Relaxed crystal structures

RbCdSb (P63/mmc), relaxed in r2SCAN:
{"group": "P6_3/mmc", "cell": {"a": 4.851, "c": 11.037}, "sites": [["Rb", "2a", 0, 0, 0], ["Cd", "2c", "1/3", "2/3", 0.25], ["Sb", "2d", "1/3", "2/3", 0.75]]}

RbCdSb (P213), relaxed in r2SCAN:
{"group": "P2_13", "cell": {"a": 7.712}, "sites": [["Rb", "4a", 0.1018, 0.1018, 0.1018], ["Cd", "4a", 0.3913, 0.3913, 0.3913], ["Sb", "4a", 0.8124, 0.8124, 0.8124]]}

KCdSb (P213), relaxed in r2SCAN:
{"group": "P2_13", "cell": {"a": 7.595}, "sites": [["K", "4a", 0.0866, 0.0866, 0.0866], ["Cd", "4a", 0.3948, 0.3948, 0.3948], ["Sb", "4a", 0.803, 0.803, 0.803]]}

CsCdSb (P213), relaxed in PBE:
{"group": "P2_13", "cell": {"a": 7.938}, "sites": [["Cs", "4a", 0.1068, 0.1068, 0.1068], ["Cd", "4a", 0.3888, 0.3888, 0.3888], ["Sb", "4a", 0.8192, 0.8192, 0.8192]]}

CsCdSb (P213), relaxed in r2SCAN:
{"group": "P2_13", "cell": {"a": 7.846}, "sites": [["Cs", "4a", 0.1123, 0.1123, 0.1123], ["Cd", "4a", 0.3894, 0.3894, 0.3894], ["Sb", "4a", 0.8211, 0.8211, 0.8211]]}

CsCdBi (P213), relaxed in PBE:
{"group": "P2_13", "cell": {"a": 8.132}, "sites": [["Cs", "4a", 0.1057, 0.1057, 0.1057], ["Cd", "4a", 0.3885, 0.3885, 0.3885], ["Bi", "4a", 0.8165, 0.8165, 0.8165]]}

CsZnBi (P213), relaxed in PBE:
{"group": "P2_13", "cell": {"a": 7.817}, "sites": [["Cs", "4a", 0.1202, 0.1202, 0.1202], ["Zn", "4a", 0.3887, 0.3887, 0.3887], ["Bi", "4a", 0.8261, 0.8261, 0.8261]]}

NaCdAs (Pnma), relaxed in PBE:
{"group": "Pnma", "cell": {"a": 7.635, "b": 4.512, "c": 8.164}, "sites": [["Na", "4c", 0.0186, 0.25, 0.6736], ["Cd", "4c", 0.1504, 0.25, 0.0745], ["As", "4c", 0.7792, 0.25, 0.1091]]}

CsCdAs (P213), relaxed in PBE:
{"group": "P2_13", "cell": {"a": 7.518}, "sites": [["Cs", "4a", 0.1045, 0.1045, 0.1045], ["Cd", "4a", 0.3898, 0.3898, 0.3898], ["As", "4a", 0.8205, 0.8205, 0.8205]]}

NaZnSb (Pnma), relaxed in r2SCAN:
{"group": "Pnma", "cell": {"a": 7.801, "b": 4.549, "c": 7.904}, "sites": [["Na", "4c", 0.0006, 0.25, 0.6857], ["Zn", "4c", 0.1562, 0.25, 0.0853], ["Sb", "4c", 0.7928, 0.25, 0.0975]]}
